Relaxed point defects in Li2GeSe3 (Cmc21)

Each is one defect in a periodic cell, named by the atoms that it adds and removes. Nearby atoms may have rearranged, and its site needn't be the most stable one. Unless it was free, the lattice is the bulk crystal's, which may come from another functional.

One interstitial Se atom (Ge8Li16Se25, charge -3, atomic moments summing to 0.7 μB), relaxed in r2SCAN+rVV10:
49
Lattice="0 7.0898 -6.4809 0 7.0898 6.4809 12.2637 0 0" pbc="T T T"
Se 4.112 5.796 -3.87
Se 2.123 9.08 -3.898
Se 10.641 9.142 -3.865
Se 0.227 5.596 -3.723
Se 8.1 5.924 -3.713
Ge 6.102 4.736 -3.363
Ge 0.217 7.907 -3.29
Li 8.226 8.641 -3.31
Li 10.229 4.621 -3.054
Li 4.276 8.15 -3.129
Li 2.26 4.432 -2.895
Se 10.133 12.002 -1.009
Se 0.029 1.127 -0.89
Se 4.147 1.109 -0.949
Se 6.043 4.439 -0.948
Se 8.132 1.155 -0.81
Li 8.019 6.091 -0.782
Se 0.123 8.12 -0.807
Se 8.159 8.578 -0.801
Se 4.331 8.376 -0.654
Se 1.827 11.838 -0.693
Se 6.02 11.879 -0.555
Se 10.317 4.814 -0.511
Se 2.069 4.782 -0.437
Ge 6.091 2.102 -0.2
Li 10.331 9.642 -0.142
Ge 0.093 5.879 0.045
Li 2.155 9.485 0.006
Ge 6.218 9.608 -0.043
Li 2.111 2.276 0.082
Li 10.25 2.312 0.142
Ge 12.114 12.857 0.083
Li 3.887 12.98 0.109
Li 8.152 12.992 0.21
Li 4.383 6.036 0.352
Se 7.073 6.586 1.633
Li 9.488 5.717 1.782
Se 6.033 2.345 2.123
Se 10.387 9.371 2.43
Se 6.232 9.55 2.408
Se 12.061 5.982 2.467
Se 2.047 9.259 2.487
Se 3.886 5.508 2.712
Li 4.187 7.944 3.02
Ge 6.21 4.858 3.08
Li 8.262 8.199 3.184
Ge 0.063 8.307 3.203
Li 1.76 4.388 3.322
Se 8.644 4.203 3.487

Se in place of one Li atom (Ge8Li15Se25, charge +3), loosely relaxed in r2SCAN+rVV10:
48
Lattice="0 7.0898 -6.4809 0 7.0898 6.4809 12.2637 0 0" pbc="T T T"
Se 10.414 9.255 -4.306
Se 0.141 5.918 -4.167
Se 6.14 9.589 -4.144
Se 8.162 5.834 -3.994
Se 4.213 5.775 -3.923
Li 4.2 8.171 -3.369
Li 8.224 8.293 -3.423
Se 1.932 9.299 -3.371
Li 2.155 4.541 -3.258
Ge 6.224 4.837 -3.28
Ge 12.131 8.153 -3.302
Li 10.274 4.68 -3.243
Se 11.793 7.955 -0.89
Se 7.837 8.404 -0.868
Se 6.14 11.896 -0.895
Se 7.96 1.336 -0.787
Se 1.773 4.683 -0.777
Se 6.123 4.772 -0.848
Se 4.24 8.518 -0.764
Se 10.382 11.867 -0.786
Se 2.18 12.028 -0.764
Se 4.051 1.54 -0.718
Se 10.076 4.7 -0.74
Se 1.991 9.524 -0.473
Li 10.359 2.227 -0.429
Ge 6.094 2.479 -0.106
Ge 12.05 5.655 -0.143
Li 3.913 5.875 -0.06
Ge 0.014 12.931 -0.128
Ge 6.198 9.725 0.026
Li 8.245 13.137 -0.007
Li 8.128 6.059 0.088
Li 4.33 13.361 0.135
Li 9.92 9.531 0.16
Li 2.097 2.55 0.458
Se 1.992 9.235 2.148
Se 12.175 5.849 2.306
Se 6.218 9.616 2.414
Se 8.137 5.763 2.546
Se 4.21 5.862 2.451
Se 10.327 9.298 2.634
Ge 12.255 8.13 2.955
Li 2.081 4.764 3.099
Ge 6.146 4.777 3.094
Li 10.162 4.46 3.205
Li 8.157 8.125 3.245
Li 4.225 8.214 3.277
Se 0.413 8.04 5.418
